Relaxed structures from a DFT study of interstitial H in amorphous In-Ga-Zn oxide (In:Ga:Zn = 2:1:1)

They can include metastable forms and reference structures, such as a clean host or a free molecule. Learned potentials proposed many of the starting structures, and made any amorphous part.

A periodic cell (Ga18HIn36O99Zn18, charge +1), relaxed in HSE06:
172
Lattice="12.9428 0 0 0 12.9428 0 0 0 12.9428" pbc="T T T"
O 3.26 5.721 0.038
O 1.791 2.613 0.138
O 8.687 11.681 0.08
O 9.167 4.037 0.156
O 6.92 8.899 0.376
O 2.444 12.512 0.436
In 12.331 9.319 0.539
O 10.005 1.058 0.639
In 3.628 1.315 0.791
O 12.233 2.983 0.843
O 10.011 8.737 0.79
In 1.365 6.346 0.929
Zn 8.477 9.958 0.932
Zn 5.428 10.138 0.852
Zn 7.003 7.106 0.965
In 4.934 4.919 1.095
O 3.596 9.532 1.306
O 11.199 11.322 1.257
O 5.998 11.861 1.418
Zn 2.544 11.197 1.823
In 7.085 2.098 1.905
Ga 0.9 2.9 1.873
Ga 8.757 4.589 1.923
Zn 9.384 12.427 1.934
O 10.761 5.205 2.045
O 12.462 7.723 1.958
In 10.829 2.152 2.143
O 5.439 6.823 2.105
O 0.765 10.309 2.098
O 6.734 4.201 2.194
O 8.332 6.394 2.235
In 10.327 7.255 2.232
O 5.094 1.718 2.338
O 1.039 4.726 2.265
O 2.395 2.045 2.67
Ga 12.339 11.559 2.657
O 9.001 2.952 2.799
O 2.283 7.085 2.815
O 8.398 10.725 2.799
O 7.801 0.418 2.898
O 3.808 4.707 2.853
In 4.128 8.196 3.005
Ga 6.772 11.736 3.043
O 0.313 0.103 3.128
Zn 12.161 4.686 3.324
In 0.928 8.64 3.294
O 10.567 0.432 3.378
O 12.439 2.753 3.421
O 3.071 12.145 3.427
O 5.419 9.825 3.47
Ga 2.188 5.33 3.589
In 6.341 5.761 3.687
Ga 1.986 0.609 3.759
In 4.298 2.969 3.767
O 11.595 10.573 4.015
O 10.197 7.82 4.253
In 9.609 10.1 4.394
In 8.892 1.14 4.549
O 0.123 5.798 4.584
O 2.792 9.251 4.605
O 5.039 7.17 4.731
O 6.033 12.146 4.718
In 12.149 1.013 4.787
In 4.135 10.985 4.795
Zn 6.169 8.729 4.968
O 5.412 4.424 5.125
O 7.88 5.516 5.11
O 0.188 8.667 5.142
O 2.474 4.587 5.224
Zn 11.774 7.248 5.208
O 7.28 2.295 5.295
O 1.308 1.403 5.358
O 4.081 1.817 5.431
Zn 8.724 7.225 5.44
O 7.981 9.173 5.35
O 8.843 12.06 5.467
Zn 5.84 1.01 5.55
O 10.457 1.846 5.725
Ga 12.467 10.346 5.777
Ga 7.062 4.018 5.927
O 12.675 12.179 5.983
Ga 0.788 5.625 6.341
In 4.174 5.893 6.273
Ga 2.137 8.712 6.3
In 7.161 11.15 6.346
O 5.463 9.964 6.383
O 10.705 9.959 6.406
O 3.155 11.965 6.352
In 2.515 2.844 6.48
O 2.226 6.857 6.507
Zn 1.431 12.744 6.58
Zn 10.091 11.79 6.943
O 12.227 6.638 6.99
O 0.823 9.786 7.178
O 8.934 7.472 7.375
O 5.972 12.936 7.357
Ga 10.048 1.805 7.518
O 0.946 4.166 7.528
O 5.457 7.12 7.538
O 3.739 4.27 7.64
O 6.924 4.437 7.736
Ga 4.099 12.801 7.679
O 3.25 9.068 7.817
Ga 9.672 9.113 7.753
O 2.685 1.198 7.921
Ga 5.06 8.932 7.904
O 8.611 10.643 7.92
O 10.726 0.196 7.98
Zn 12.809 8.148 8.007
O 8.267 1.826 8.057
O 10.463 3.419 8.221
In 7.304 6.532 8.358
Zn 5.28 3.679 8.659
Ga 6.94 0.851 8.82
Zn 8.58 3.7 8.877
Zn 2.31 4.786 8.899
Zn 10.607 6.504 8.866
O 11.004 8.562 8.888
In 2.066 10.36 8.994
O 3.85 11.615 9.002
O 12.923 1.719 9.133
O 6.28 9.455 9.15
In 12.253 3.764 9.156
O 5.558 1.903 9.391
O 8.951 5.622 9.391
O 0.272 11.495 9.385
Ga 1.778 1.507 9.514
Zn 7.585 10.856 9.539
O 12.248 5.785 9.604
In 11.768 0.075 9.707
O 0.873 8.567 9.651
O 7.166 12.575 10.179
O 1.676 3.231 10.268
O 6.644 6.795 10.319
In 12.252 9.844 10.33
O 2.482 5.918 10.397
O 4.718 4.238 10.501
O 7.798 3.383 10.724
H 9.757 10.515 10.715
O 10.582 11.054 10.673
O 2.309 0.384 10.806
O 10.121 0.755 10.835
In 0.573 6.85 10.88
O 8.631 9.199 10.939
In 4.144 12.093 10.962
In 4.677 6.221 11.079
O 2.554 10.691 11.145
O 11.364 3.412 11.18
In 6.491 8.857 11.174
In 5.851 2.542 11.412
In 8.015 5.392 11.372
O 4.503 8.191 11.418
O 11.679 8.303 11.659
O 12.664 0.306 11.796
In 2.819 4.035 11.799
O 5.623 10.804 11.819
In 9.256 2.247 11.912
In 0.029 2.328 11.932
Ga 9.852 8.19 11.885
Ga 1.285 12.121 11.904
O 4.956 0.647 12.104
O 0.09 10.7 12.145
O 9.661 6.4 12.153
In 2.936 9.069 12.307
O 0.149 5.473 12.443
In 10.687 12.358 12.409
In 6.854 12.495 12.448
O 6.322 5.716 12.635
In 11.139 4.873 12.745
O 1.258 8.027 12.665
O 7.318 1.661 12.801
O 4.471 3.16 12.93

A periodic cell (Ga18HIn36O99Zn18, charge +1), relaxed in r2SCAN:
172
Lattice="12.9428 0 0 0 12.9428 0 0 0 12.9428" pbc="T T T"
O 8.726 11.623 0.023
O 1.815 2.653 0.203
O 9.156 3.983 0.175
O 7.003 8.878 0.164
O 2.439 12.514 0.44
In 12.352 9.284 0.518
O 10.061 0.975 0.622
O 10.006 8.707 0.698
Zn 5.495 10.068 0.731
In 3.615 1.337 0.823
O 12.218 2.976 0.887
In 1.386 6.319 0.908
Zn 7.011 7.118 0.858
Zn 8.497 9.925 0.926
In 4.943 4.914 1.117
O 3.67 9.507 1.265
O 11.193 11.269 1.288
O 6.06 11.761 1.408
Zn 2.635 11.175 1.796
Ga 0.888 2.893 1.935
Ga 8.734 4.548 1.929
Zn 9.388 12.353 1.922
In 7.069 2.047 1.974
O 12.427 7.703 1.963
O 0.834 10.299 2.013
O 10.721 5.18 2.082
O 5.486 6.858 2.059
In 10.802 2.099 2.167
O 6.749 4.184 2.237
O 8.292 6.384 2.216
In 10.285 7.256 2.221
O 0.968 4.733 2.282
O 5.067 1.724 2.395
Ga 12.403 11.532 2.621
O 2.379 2.031 2.718
O 8.979 2.905 2.836
O 3.73 4.741 2.784
O 2.265 7.081 2.798
O 8.448 10.638 2.816
O 7.79 0.32 2.932
In 4.142 8.185 2.984
O 0.354 0.076 3.137
Ga 6.754 11.567 3.088
In 0.923 8.657 3.262
O 10.572 0.357 3.397
Zn 12.113 4.676 3.354
O 5.491 9.831 3.443
O 3.125 12.109 3.421
O 12.409 2.734 3.465
Ga 2.112 5.342 3.62
In 6.476 5.843 3.666
Ga 2.037 0.564 3.801
In 4.223 3.037 3.795
O 11.709 10.485 3.951
O 10.14 7.798 4.262
In 9.659 10.066 4.483
In 8.891 0.937 4.612
O 0.144 5.731 4.633
O 2.818 9.219 4.575
O 5.063 7.162 4.697
In 12.164 0.969 4.788
In 4.16 10.948 4.835
O 6.073 12.078 4.779
Zn 6.204 8.718 4.937
O 5.497 4.406 5.048
O 2.634 4.424 5.118
O 0.252 8.575 5.143
O 7.933 5.594 5.225
Zn 11.728 7.289 5.182
O 1.31 1.338 5.389
O 4.085 1.769 5.421
O 7.963 9.176 5.447
Zn 5.795 0.924 5.492
O 7.359 2.209 5.57
O 8.854 11.953 5.604
Zn 8.765 7.343 5.68
Ga 12.486 10.329 5.731
O 10.454 1.731 5.785
Ga 7.094 4.056 5.929
O 12.585 12.185 6.059
In 4.138 5.785 6.173
Ga 2.096 8.636 6.25
Ga 0.634 5.671 6.442
O 2.176 6.761 6.449
O 10.809 9.838 6.35
O 5.417 9.899 6.361
O 3.083 11.908 6.367
In 2.486 2.782 6.488
In 7.191 11.005 6.607
Zn 1.359 12.684 6.669
H 7.763 1.874 7.005
O 12.078 6.688 7.003
Zn 10.203 11.5 7.038
O 0.84 9.799 7.126
O 5.911 12.88 7.38
O 0.9 4.176 7.529
O 5.345 6.905 7.506
Ga 10.111 1.657 7.562
O 3.692 4.199 7.632
O 8.87 7.555 7.622
Ga 4.042 12.731 7.686
O 6.939 4.332 7.771
Ga 5.032 8.748 7.813
O 3.227 8.95 7.775
O 2.671 1.148 7.937
O 8.159 1.653 7.921
Zn 12.605 8.338 7.911
O 10.441 0.004 8.199
O 8.654 10.767 8.208
O 10.397 3.262 8.304
In 7.223 6.504 8.388
Zn 5.237 3.67 8.663
Zn 10.584 6.522 8.748
Ga 9.148 9.063 8.748
Zn 2.289 4.857 8.83
O 6.489 9.095 8.831
Ga 6.748 0.757 8.867
O 12.903 1.654 8.91
Zn 8.59 3.718 8.906
O 10.953 8.599 8.974
In 2.103 10.271 8.978
O 3.892 11.527 9.02
In 12.23 3.715 9.205
O 0.4 11.496 9.336
O 5.447 1.885 9.411
O 8.971 5.579 9.405
Ga 1.727 1.479 9.499
O 12.177 5.744 9.577
O 0.819 8.56 9.582
In 11.877 0.022 9.712
Zn 9.063 12.089 9.792
O 1.508 3.176 10.323
In 12.216 9.87 10.293
O 7.314 12.725 10.267
O 2.422 5.885 10.378
O 6.648 6.72 10.357
O 4.676 4.227 10.493
O 10.662 11.214 10.52
O 8.716 8.811 10.606
O 7.787 3.314 10.698
O 2.305 0.398 10.813
O 10.043 0.719 10.772
In 0.502 6.853 10.834
In 6.537 8.985 10.91
In 4.107 12.092 10.984
In 4.709 6.227 11.099
O 11.329 3.338 11.205
O 4.518 8.244 11.224
O 2.516 10.677 11.186
In 5.846 2.533 11.44
In 8.042 5.35 11.377
O 11.738 8.259 11.637
O 5.646 10.804 11.737
O 12.687 0.351 11.766
In 2.797 4.055 11.763
Ga 9.916 8.089 11.816
In 9.246 2.195 11.941
Ga 1.286 12.107 11.907
In 0.074 2.365 11.984
O 4.959 0.629 12.136
O 12.919 10.768 12.137
O 9.701 6.328 12.206
In 2.978 9.003 12.276
O 0.174 5.42 12.412
In 10.782 12.257 12.397
In 6.871 12.481 12.461
O 6.341 5.639 12.647
O 1.253 8.027 12.661
In 11.152 4.821 12.787
O 7.318 1.649 12.86
O 4.457 3.165 12.931
O 3.302 5.774 12.931

A periodic cell (Ga18HIn36O99Zn18, charge +1), relaxed in HSE06:
172
Lattice="12.9428 0 0 0 12.9428 0 0 0 12.9428" pbc="T T T"
O 8.717 11.64 0.034
O 1.817 2.659 0.181
O 9.18 3.974 0.17
O 6.997 8.881 0.175
O 2.452 12.516 0.43
In 12.357 9.276 0.521
O 10.057 0.983 0.632
O 9.981 8.684 0.711
Zn 5.492 10.075 0.738
In 3.62 1.34 0.805
O 12.227 2.959 0.883
In 1.415 6.295 0.888
Zn 7.003 7.118 0.869
Zn 8.497 9.936 0.933
In 4.953 4.897 1.109
O 3.667 9.503 1.265
O 11.2 11.268 1.272
O 6.075 11.763 1.412
Zn 2.627 11.176 1.795
Ga 0.89 2.896 1.917
Ga 8.745 4.556 1.913
Zn 9.384 12.37 1.93
In 7.074 2.056 1.971
O 12.41 7.737 1.978
O 0.83 10.292 2.032
O 10.731 5.195 2.069
O 5.479 6.839 2.065
In 10.799 2.113 2.165
O 6.749 4.184 2.223
O 8.299 6.377 2.214
In 10.287 7.257 2.236
O 0.98 4.732 2.273
O 5.069 1.742 2.371
Ga 12.396 11.519 2.618
O 2.375 2.022 2.688
O 8.982 2.922 2.816
O 3.734 4.717 2.766
O 2.274 7.074 2.782
O 8.453 10.662 2.829
O 7.783 0.348 2.951
In 4.15 8.178 2.984
O 0.336 0.07 3.128
Ga 6.765 11.591 3.091
Zn 12.123 4.675 3.349
In 0.939 8.639 3.25
O 10.559 0.387 3.398
O 5.474 9.826 3.443
O 3.106 12.107 3.426
O 12.404 2.733 3.455
Ga 2.128 5.336 3.604
In 6.473 5.827 3.659
Ga 2.017 0.566 3.769
In 4.232 3.031 3.782
O 11.673 10.52 3.96
O 10.143 7.801 4.267
In 9.655 10.068 4.492
In 8.896 0.932 4.627
O 0.145 5.739 4.628
O 2.832 9.21 4.576
O 5.072 7.151 4.686
In 12.165 0.97 4.775
In 4.16 10.947 4.821
O 6.066 12.073 4.776
Zn 6.188 8.727 4.939
O 5.501 4.405 5.037
O 2.644 4.441 5.11
O 0.256 8.614 5.118
O 7.924 5.593 5.213
Zn 11.75 7.306 5.178
O 1.319 1.359 5.359
O 4.101 1.8 5.418
O 7.96 9.183 5.431
Zn 5.799 0.923 5.507
O 7.372 2.209 5.576
O 8.838 11.957 5.617
Zn 8.761 7.348 5.682
Ga 12.483 10.348 5.723
O 10.463 1.702 5.798
Ga 7.094 4.058 5.923
O 12.617 12.197 6.033
In 4.14 5.792 6.165
Ga 2.096 8.646 6.25
O 3.106 11.916 6.347
Ga 0.642 5.681 6.434
O 2.182 6.772 6.437
O 5.424 9.903 6.372
O 10.816 9.855 6.351
In 2.498 2.795 6.47
In 7.193 10.995 6.598
Zn 1.389 12.711 6.626
H 7.776 1.874 7.009
O 12.096 6.701 6.997
O 0.834 9.794 7.125
Zn 10.175 11.493 7.058
O 5.901 12.882 7.392
O 0.907 4.178 7.512
O 5.345 6.916 7.49
Ga 10.119 1.646 7.572
O 3.696 4.207 7.62
O 8.823 7.57 7.627
Ga 4.037 12.72 7.687
O 6.942 4.339 7.761
Ga 5.022 8.752 7.819
O 3.22 8.965 7.781
O 2.665 1.152 7.921
O 8.165 1.647 7.919
Zn 12.584 8.354 7.915
O 8.634 10.754 8.215
O 10.449 12.94 8.219
O 10.405 3.248 8.312
In 7.207 6.499 8.388
Zn 5.236 3.68 8.661
Zn 2.286 4.842 8.831
Zn 10.589 6.521 8.779
Ga 9.123 9.051 8.768
Ga 6.75 0.759 8.867
O 12.897 1.649 8.947
Zn 8.595 3.72 8.907
O 6.45 9.096 8.869
O 10.93 8.592 8.989
In 2.08 10.261 8.988
O 3.853 11.539 9.027
In 12.229 3.706 9.211
O 5.47 1.9 9.415
O 8.96 5.583 9.394
O 0.38 11.471 9.36
Ga 1.731 1.47 9.492
O 12.191 5.73 9.573
O 0.797 8.557 9.597
In 11.881 0.01 9.732
Zn 9.071 12.094 9.805
O 1.536 3.163 10.312
O 6.635 6.702 10.349
In 12.204 9.862 10.318
O 7.324 12.74 10.269
O 2.415 5.873 10.383
O 4.68 4.233 10.494
O 8.7 8.801 10.625
O 10.667 11.221 10.55
O 7.794 3.321 10.713
O 2.294 0.377 10.8
O 10.053 0.728 10.796
In 0.506 6.844 10.831
In 6.522 8.98 10.93
In 4.098 12.08 10.987
In 4.715 6.217 11.116
O 11.368 3.342 11.206
O 2.528 10.66 11.188
O 4.527 8.221 11.285
In 5.852 2.526 11.434
In 8.035 5.356 11.361
In 2.814 4.038 11.744
O 11.725 8.266 11.656
O 5.645 10.811 11.738
O 12.687 0.337 11.779
Ga 9.906 8.08 11.834
Ga 1.287 12.095 11.907
In 9.231 2.188 11.956
In 0.079 2.346 11.984
O 4.957 0.622 12.119
O 0.006 10.741 12.147
O 9.7 6.31 12.174
In 2.972 9.001 12.286
O 0.153 5.449 12.423
In 10.768 12.273 12.41
In 6.863 12.479 12.46
O 6.347 5.64 12.646
O 1.267 8.007 12.666
In 11.154 4.819 12.776
O 7.309 1.645 12.863
O 4.467 3.156 12.913
O 3.31 5.738 12.925

A periodic cell (Ga18HIn36O99Zn18, charge +1), relaxed in r2SCAN:
172
Lattice="12.9428 0 0 0 12.9428 0 0 0 12.9428" pbc="T T T"
O 4.466 3.139 0.019
O 3.259 5.742 0.027
O 9.164 4.007 0.18
O 6.93 8.861 0.247
O 1.837 2.589 0.276
In 12.347 9.338 0.516
O 2.418 12.488 0.519
O 10.054 0.982 0.6
In 3.621 1.289 0.843
O 10.025 8.761 0.788
Zn 5.447 10.084 0.752
O 12.243 2.964 0.912
In 1.347 6.336 0.945
Zn 6.987 7.098 0.915
Zn 8.441 9.92 0.903
In 4.912 4.898 1.133
O 11.251 11.325 1.238
O 3.625 9.515 1.294
O 6.065 11.767 1.387
Ga 8.723 4.541 1.947
O 12.462 7.684 1.922
Zn 2.6 11.175 1.901
Zn 9.386 12.357 1.882
In 7.062 2.031 1.953
Ga 0.913 2.84 1.989
O 0.786 10.299 2.042
O 10.737 5.167 2.081
O 5.445 6.826 2.091
In 10.813 2.085 2.155
O 6.734 4.156 2.221
O 8.297 6.369 2.223
In 10.3 7.234 2.204
O 1.006 4.694 2.29
O 5.063 1.68 2.386
Ga 12.354 11.545 2.677
O 8.99 2.884 2.816
O 2.276 7.06 2.824
O 8.402 10.643 2.778
O 7.797 0.301 2.878
O 2.353 1.984 2.868
O 3.771 4.703 2.866
In 4.14 8.195 3.013
Ga 6.715 11.588 3.083
Zn 12.132 4.638 3.331
In 0.919 8.63 3.26
O 0.397 12.908 3.345
O 10.583 0.343 3.38
O 12.421 2.693 3.488
O 5.466 9.838 3.487
O 3.15 12.111 3.491
Ga 2.14 5.307 3.629
In 6.365 5.753 3.687
In 4.23 2.953 3.813
Ga 2.079 0.536 4.035
O 11.62 10.461 3.976
O 10.163 7.762 4.242
In 9.577 10.039 4.409
In 8.848 1.001 4.556
O 0.126 5.72 4.604
O 2.786 9.229 4.591
O 5.051 7.155 4.728
In 12.147 0.955 4.833
O 6.065 12.091 4.789
In 4.13 10.963 4.924
Zn 6.193 8.715 4.974
O 5.413 4.357 5.112
O 7.899 5.447 5.117
O 0.196 8.557 5.124
O 2.498 4.452 5.213
Zn 11.734 7.186 5.182
O 7.267 2.229 5.319
O 3.986 1.656 5.4
Zn 8.719 7.157 5.472
O 7.98 9.116 5.461
O 8.852 11.976 5.528
Zn 5.811 0.951 5.56
O 1.223 1.2 5.63
Ga 12.409 10.236 5.744
O 10.416 1.724 5.768
Ga 7.051 3.968 5.959
In 4.146 5.779 6.234
O 12.253 12.102 6.172
Ga 2.082 8.643 6.255
Ga 0.73 5.584 6.377
O 10.672 9.807 6.352
O 5.423 9.926 6.389
O 2.967 11.939 6.44
O 2.191 6.782 6.473
In 2.471 2.738 6.551
In 7.173 11.092 6.577
Zn 10.28 11.787 6.854
O 12.165 6.603 6.986
Zn 1.099 12.506 6.997
O 0.772 9.756 7.131
O 8.993 7.394 7.397
O 5.95 12.895 7.399
Ga 9.937 1.942 7.489
O 5.342 6.955 7.522
O 0.936 4.162 7.58
O 3.724 4.184 7.659
Ga 4.037 12.776 7.694
O 6.885 4.424 7.759
Ga 5.012 8.787 7.843
O 3.203 8.991 7.776
Ga 9.624 9.093 7.751
Zn 12.773 8.122 7.98
O 8.749 10.701 8.043
O 2.897 1.309 8.096
O 8.203 1.852 8.103
O 10.371 0.239 8.228
O 10.428 3.501 8.23
In 7.242 6.673 8.415
Zn 5.272 3.596 8.682
Zn 10.555 6.452 8.777
Ga 6.945 0.749 8.881
O 0.015 1.719 8.911
Zn 8.486 3.758 8.9
Zn 2.343 4.837 8.868
O 10.998 8.545 8.867
O 6.491 9.044 8.853
O 0.679 11.913 8.893
H 9.77 0.252 9.021
In 2.131 10.339 8.974
O 3.958 11.524 9.006
In 12.258 3.762 9.193
O 8.906 5.646 9.426
Ga 1.772 1.472 9.541
O 5.597 1.833 9.48
O 12.204 5.808 9.598
O 0.828 8.641 9.632
In 11.96 0.076 9.696
Zn 8.766 11.037 10.044
O 7.448 12.499 10.201
In 12.126 9.782 10.279
O 10.759 11.29 10.334
O 1.513 3.173 10.402
O 2.434 5.905 10.39
O 6.652 6.771 10.41
O 4.665 4.212 10.507
O 10.149 0.782 10.746
O 7.791 3.374 10.755
O 2.353 0.43 10.896
In 0.537 6.854 10.881
O 8.689 9.196 10.892
In 6.518 8.96 10.954
In 4.148 12.117 10.95
In 4.693 6.222 11.111
O 11.352 3.39 11.207
O 4.481 8.24 11.24
O 2.516 10.718 11.165
In 8.02 5.383 11.413
In 5.868 2.542 11.468
O 11.674 8.277 11.66
O 5.63 10.792 11.748
O 12.73 0.359 11.756
In 2.814 4.019 11.813
In 9.274 2.227 11.906
Ga 9.838 8.183 11.9
In 0.084 2.391 12.005
O 12.933 10.768 12.023
Ga 1.324 12.133 11.968
O 4.983 0.613 12.157
O 9.652 6.404 12.239
In 2.962 9.048 12.283
In 10.771 12.313 12.323
O 0.156 5.432 12.443
In 6.896 12.468 12.419
O 6.296 5.646 12.665
O 1.245 8.041 12.653
O 7.351 1.627 12.836
In 11.13 4.856 12.787
O 8.763 11.598 12.906

A periodic cell (Ga18HIn36O99Zn18, charge +1), relaxed in HSE06:
172
Lattice="12.9428 0 0 0 12.9428 0 0 0 12.9428" pbc="T T T"
O 4.482 3.132 0.002
O 3.258 5.707 0.027
O 9.188 3.999 0.17
O 1.85 2.584 0.265
O 6.928 8.862 0.264
In 12.352 9.336 0.517
O 2.433 12.487 0.513
O 10.052 0.991 0.605
In 3.631 1.288 0.818
O 10.002 8.741 0.809
Zn 5.447 10.087 0.761
O 12.262 2.932 0.91
In 1.358 6.322 0.933
Zn 6.979 7.093 0.927
Zn 8.439 9.931 0.916
In 4.916 4.885 1.127
O 11.265 11.318 1.215
O 3.622 9.51 1.294
O 6.075 11.769 1.389
In 7.059 2.043 1.943
Ga 8.733 4.547 1.927
O 12.461 7.706 1.921
Zn 2.598 11.173 1.901
Zn 9.373 12.382 1.887
Ga 0.918 2.837 1.976
In 10.811 2.097 2.15
O 10.753 5.178 2.059
O 5.437 6.808 2.098
O 0.783 10.29 2.056
O 6.733 4.156 2.208
O 8.313 6.361 2.21
In 10.309 7.23 2.216
O 1.017 4.689 2.281
O 5.058 1.694 2.36
Ga 12.345 11.527 2.67
O 8.992 2.9 2.794
O 2.282 7.053 2.811
O 8.402 10.672 2.791
O 7.783 0.333 2.892
O 2.343 1.978 2.863
O 3.773 4.679 2.856
In 4.144 8.188 3.015
Ga 6.721 11.618 3.084
In 0.933 8.614 3.249
Zn 12.143 4.634 3.321
O 0.366 12.905 3.332
O 10.562 0.373 3.38
O 12.41 2.691 3.482
O 5.44 9.836 3.491
O 3.123 12.104 3.504
Ga 2.149 5.299 3.618
In 6.352 5.736 3.682
In 4.225 2.937 3.799
Ga 2.043 0.529 4.008
O 11.584 10.484 3.978
O 10.17 7.756 4.244
In 9.565 10.046 4.413
In 8.85 1.009 4.564
O 0.131 5.72 4.597
O 2.794 9.222 4.594
O 5.056 7.147 4.719
In 12.14 0.959 4.822
O 6.057 12.091 4.787
In 4.127 10.963 4.918
Zn 6.177 8.726 4.975
O 5.41 4.358 5.101
O 7.883 5.455 5.102
O 0.193 8.586 5.095
O 2.493 4.465 5.213
Zn 11.757 7.189 5.177
O 7.283 2.234 5.333
O 4.011 1.694 5.411
O 7.976 9.123 5.439
Zn 8.72 7.157 5.469
O 8.84 11.988 5.536
Zn 5.822 0.957 5.577
O 1.224 1.205 5.609
Ga 12.398 10.241 5.733
O 10.42 1.695 5.786
Ga 7.047 3.978 5.949
In 4.151 5.783 6.228
O 12.26 12.103 6.154
Ga 2.087 8.65 6.256
Ga 0.749 5.587 6.368
O 10.666 9.82 6.357
O 5.43 9.936 6.399
O 2.981 11.944 6.432
In 2.481 2.743 6.54
O 2.204 6.792 6.461
In 7.172 11.098 6.565
Zn 10.279 11.799 6.85
O 12.196 6.611 6.978
Zn 1.105 12.505 6.979
O 0.767 9.748 7.119
O 8.956 7.412 7.396
O 5.948 12.893 7.409
Ga 9.947 1.93 7.505
O 5.348 6.967 7.501
O 0.941 4.163 7.574
O 3.728 4.192 7.647
O 6.888 4.424 7.747
Ga 9.615 9.094 7.741
Ga 4.034 12.775 7.696
Ga 5.005 8.791 7.845
O 3.198 9.007 7.784
Zn 12.76 8.136 7.98
O 8.73 10.692 8.038
O 2.888 1.311 8.085
O 8.218 1.838 8.119
O 10.436 3.488 8.237
O 10.388 0.232 8.251
In 7.227 6.683 8.42
Zn 5.275 3.607 8.679
Zn 10.546 6.467 8.825
Ga 6.949 0.746 8.888
Zn 8.484 3.756 8.895
Zn 2.347 4.823 8.869
O 10.979 8.546 8.87
O 6.457 9.03 8.889
O 0.684 11.919 8.879
H 9.796 0.256 9.047
O 0.012 1.724 8.957
In 2.117 10.342 8.981
O 3.935 11.539 9.013
In 12.256 3.762 9.195
O 8.887 5.65 9.415
Ga 1.778 1.465 9.541
O 5.615 1.845 9.482
O 12.209 5.804 9.604
O 0.805 8.648 9.641
In 11.975 0.066 9.714
Zn 8.764 11.027 10.042
O 7.454 12.503 10.21
In 12.109 9.767 10.303
O 1.544 3.159 10.41
O 2.434 5.902 10.39
O 6.64 6.76 10.408
O 10.771 11.293 10.357
O 4.669 4.219 10.509
O 10.159 0.79 10.762
O 7.797 3.378 10.767
O 2.347 0.407 10.886
In 0.553 6.843 10.875
O 8.672 9.199 10.924
In 6.507 8.952 10.976
In 4.145 12.1 10.954
In 4.696 6.213 11.128
O 11.393 3.394 11.209
O 2.532 10.7 11.165
O 4.492 8.217 11.305
In 8.008 5.386 11.399
In 5.875 2.535 11.46
O 11.654 8.289 11.684
O 12.732 0.345 11.766
In 2.835 4.002 11.806
O 5.631 10.793 11.752
In 9.264 2.22 11.915
Ga 9.822 8.181 11.926
In 0.096 2.374 12.002
O 0.025 10.741 12.021
Ga 1.33 12.122 11.97
O 4.983 0.605 12.14
O 9.646 6.392 12.201
In 2.958 9.044 12.291
In 10.755 12.329 12.331
In 6.89 12.464 12.417
O 0.136 5.462 12.451
O 1.259 8.021 12.646
O 6.298 5.643 12.666
O 7.343 1.623 12.836
In 11.129 4.861 12.766
O 8.756 11.616 12.923
